Relaxed surfaces of Co21Sn2B6 (Fm-3m)

Miller indices refer to the conventional cell with roughly a = 10.6 Å. A slab's termination, or an adsorbate's site, needn't be the most stable one. Unless it was free, the lattice is the bulk crystal's, which may come from another functional.

A (111) slab (12 B, 42 Co and 4 Sn atoms, net moment 49.3 μB), relaxed in RPBE with the first 29 atoms held:
58
Lattice="7.5302 0 0 -3.7651 6.5214 0 0 0 25.617" pbc="T T F"
Sn 0 4.348 5.44
Co 0 0 6
Co 2.49 0.049 6.029
Co 5.04 0.049 6.029
Co 1.287 2.132 6.029
Co 6.243 2.132 6.029
Co 2.562 4.34 6.029
Co 4.968 4.34 6.029
Co 3.765 2.174 6.806
B 2.092 1.208 7.662
B 5.438 1.208 7.662
B 3.765 4.106 7.662
Co 0 1.471 7.986
Co -2.492 5.786 7.986
Co 2.492 5.786 7.986
Co -1.85 3.279 8.208
Co 1.85 3.279 8.208
Co 0 6.484 8.208
Co 2.039 1.177 9.669
Co 5.491 1.177 9.669
Co 3.765 4.167 9.669
Co 0 2.89 9.977
Co -1.262 5.076 9.977
Co 1.262 5.076 9.977
B 3.765 0.226 10.342
B 2.078 3.148 10.342
B 5.452 3.148 10.342
Sn 0 0 10.501
Co 3.765 2.174 11.079
Co 2.506 0.011 12.045
Co 5.025 0.011 12.045
Co 1.262 2.165 12.045
Co 6.268 2.165 12.045
Co 2.521 4.346 12.045
Co 5.009 4.346 12.045
Co 0 4.348 12.057
Co 0 0 12.998
Sn 3.765 2.174 13.564
B 0 1.952 13.749
B -2.075 5.545 13.749
B 2.075 5.545 13.749
Co -1.266 3.617 14.139
Co 1.266 3.617 14.139
Co 0 5.81 14.139
Co 1.73 0.999 14.4
Co 5.8 0.999 14.4
Co 3.765 4.524 14.4
Co 0 1.977 15.854
Co -2.053 5.533 15.854
Co 2.053 5.533 15.854
Co 3.765 0.715 16.13
Co 2.502 2.903 16.13
Co 5.028 2.903 16.13
B 1.711 0.988 16.407
B 5.819 0.988 16.407
B 3.765 4.546 16.407
Sn 0 4.348 16.7
Co 0 0 17.164

A (111) slab (12 B, 42 Co and 4 Sn atoms, net moment 49.4 μB), relaxed in RPBE with the first 29 atoms held:
58
Lattice="7.5302 0 0 -3.7651 6.5214 0 0 0 25.617" pbc="T T F"
Co 0 0 5.961
Sn 0 4.348 6.425
B 1.711 0.988 6.716
B 5.82 0.988 6.716
B 3.765 4.546 6.716
Co 3.765 0.714 6.995
Co 2.501 2.904 6.995
Co 5.029 2.904 6.995
Co 0 1.977 7.271
Co -2.053 5.533 7.271
Co 2.053 5.533 7.271
Co 1.729 0.998 8.722
Co 5.802 0.998 8.722
Co 3.765 4.525 8.722
Co -1.265 3.617 8.988
Co 1.265 3.617 8.988
Co 0 5.808 8.988
B 0 1.948 9.382
B -2.078 5.547 9.382
B 2.078 5.547 9.382
Sn 3.765 2.174 9.541
Co 0 0 10.119
Co 2.503 0.012 11.079
Co 5.027 0.012 11.079
Co 1.262 2.161 11.079
Co 6.268 2.161 11.079
Co 0 4.348 11.079
Co 2.524 4.348 11.079
Co 5.006 4.348 11.079
Co 3.765 2.174 12.016
Sn 0 0 12.638
B 3.765 0.229 12.773
B 2.08 3.146 12.773
B 5.45 3.146 12.773
Co 0 2.914 13.139
Co -1.242 5.064 13.139
Co 1.242 5.064 13.139
Co 2.094 1.209 13.492
Co 5.436 1.209 13.492
Co 3.765 4.104 13.492
Co -1.827 3.293 14.932
Co 1.827 3.293 14.932
Co 0 6.457 14.932
Co 0 1.475 15.135
Co -2.488 5.784 15.135
Co 2.488 5.784 15.135
B 2.085 1.204 15.483
B 5.445 1.204 15.483
B 3.765 4.114 15.483
Co 3.765 2.174 16.313
Co 0 0 17.116
Co 2.489 0.045 17.106
Co 5.041 0.045 17.106
Co 1.283 2.134 17.106
Co 6.247 2.134 17.106
Co 2.559 4.343 17.106
Co 4.971 4.343 17.106
Sn 0 4.348 17.714

A (111) slab with H2O added as an adsorbate (12 B, 42 Co, 2 H, 1 O and 4 Sn atoms, net moment 49.1 μB), relaxed in RPBE with the first 29 atoms held:
61
Lattice="7.5302 0 0 -3.7651 6.5214 0 0 0 25.617" pbc="T T F"
Sn 0 4.348 5.44
Co 0 0 6
Co 2.49 0.049 6.029
Co 5.04 0.049 6.029
Co 1.287 2.132 6.029
Co 6.243 2.132 6.029
Co 2.562 4.34 6.029
Co 4.968 4.34 6.029
Co 3.765 2.174 6.806
B 2.092 1.208 7.662
B 5.438 1.208 7.662
B 3.765 4.106 7.662
Co 0 1.471 7.986
Co -2.492 5.786 7.986
Co 2.492 5.786 7.986
Co -1.85 3.279 8.208
Co 1.85 3.279 8.208
Co 0 6.484 8.208
Co 2.039 1.177 9.669
Co 5.491 1.177 9.669
Co 3.765 4.167 9.669
Co 0 2.89 9.977
Co -1.262 5.076 9.977
Co 1.262 5.076 9.977
B 3.765 0.226 10.342
B 2.078 3.148 10.342
B 5.452 3.148 10.342
Sn 0 0 10.501
Co 3.765 2.174 11.079
Co 2.505 0.012 12.047
Co 5.024 0.011 12.048
Co 1.263 2.165 12.047
Co 6.267 2.165 12.047
Co 2.521 4.346 12.048
Co 5.008 4.346 12.047
Co 0 4.348 12.054
Co -0.001 0.001 13.001
Sn 3.766 2.176 13.561
B 0 1.952 13.746
B -2.077 5.547 13.747
B 2.075 5.547 13.751
Co -1.267 3.617 14.137
Co 1.265 3.616 14.14
Co -0.003 5.811 14.139
Co 1.735 1.004 14.399
Co 5.796 1.002 14.4
Co 3.764 4.521 14.4
Co -0.003 1.966 15.851
Co -2.066 5.539 15.851
Co 2.066 5.543 15.853
Co 3.762 0.725 16.134
Co 2.507 2.899 16.135
Co 5.021 2.902 16.134
B 1.699 0.982 16.414
B 5.822 0.993 16.407
B 3.77 4.551 16.408
Sn -0.003 4.348 16.674
Co 0.02 0.014 17.238
H 5.934 0.003 19.196
H 2.947 5.202 19.252
O 3.075 6.168 19.275

A (111) slab with NH3 added as an adsorbate (12 B, 42 Co, 3 H, 1 N and 4 Sn atoms, net moment 49.1 μB), relaxed in RPBE with the first 29 atoms held:
62
Lattice="7.5302 0 0 -3.7651 6.5214 0 0 0 25.617" pbc="T T F"
Sn 0 4.348 5.44
Co 0 0 6
Co 2.49 0.049 6.029
Co 5.04 0.049 6.029
Co 1.287 2.132 6.029
Co 6.243 2.132 6.029
Co 2.562 4.34 6.029
Co 4.968 4.34 6.029
Co 3.765 2.174 6.806
B 2.092 1.208 7.662
B 5.438 1.208 7.662
B 3.765 4.106 7.662
Co 0 1.471 7.986
Co -2.492 5.786 7.986
Co 2.492 5.786 7.986
Co -1.85 3.279 8.208
Co 1.85 3.279 8.208
Co 0 6.484 8.208
Co 2.039 1.177 9.669
Co 5.491 1.177 9.669
Co 3.765 4.167 9.669
Co 0 2.89 9.977
Co -1.262 5.076 9.977
Co 1.262 5.076 9.977
B 3.765 0.226 10.342
B 2.078 3.148 10.342
B 5.452 3.148 10.342
Sn 0 0 10.501
Co 3.765 2.174 11.079
Co 2.506 0.011 12.047
Co 5.024 0.011 12.047
Co 1.263 2.164 12.047
Co 6.267 2.164 12.047
Co 2.522 4.344 12.047
Co 5.008 4.344 12.047
Co 0 4.347 12.056
Co -3.765 6.52 13.002
Sn 3.765 2.172 13.56
B 0 1.949 13.745
B -2.076 5.545 13.745
B 2.076 5.545 13.745
Co -1.267 3.615 14.14
Co 1.267 3.615 14.14
Co 0 5.809 14.14
Co 1.735 1 14.402
Co 5.796 1 14.402
Co 3.765 4.517 14.402
Co 0 1.966 15.849
Co -2.061 5.536 15.849
Co 2.061 5.536 15.849
Co 3.765 0.723 16.136
Co 2.51 2.897 16.136
Co 5.02 2.896 16.137
B 1.707 0.983 16.413
B 5.824 0.983 16.413
B 3.765 4.55 16.413
Sn 0 4.347 16.675
Co 3.765 6.52 17.219
N 0.009 0.009 19.304
H -0.035 0.965 19.662
H 2.972 6.016 19.675
H -2.905 6.096 19.666
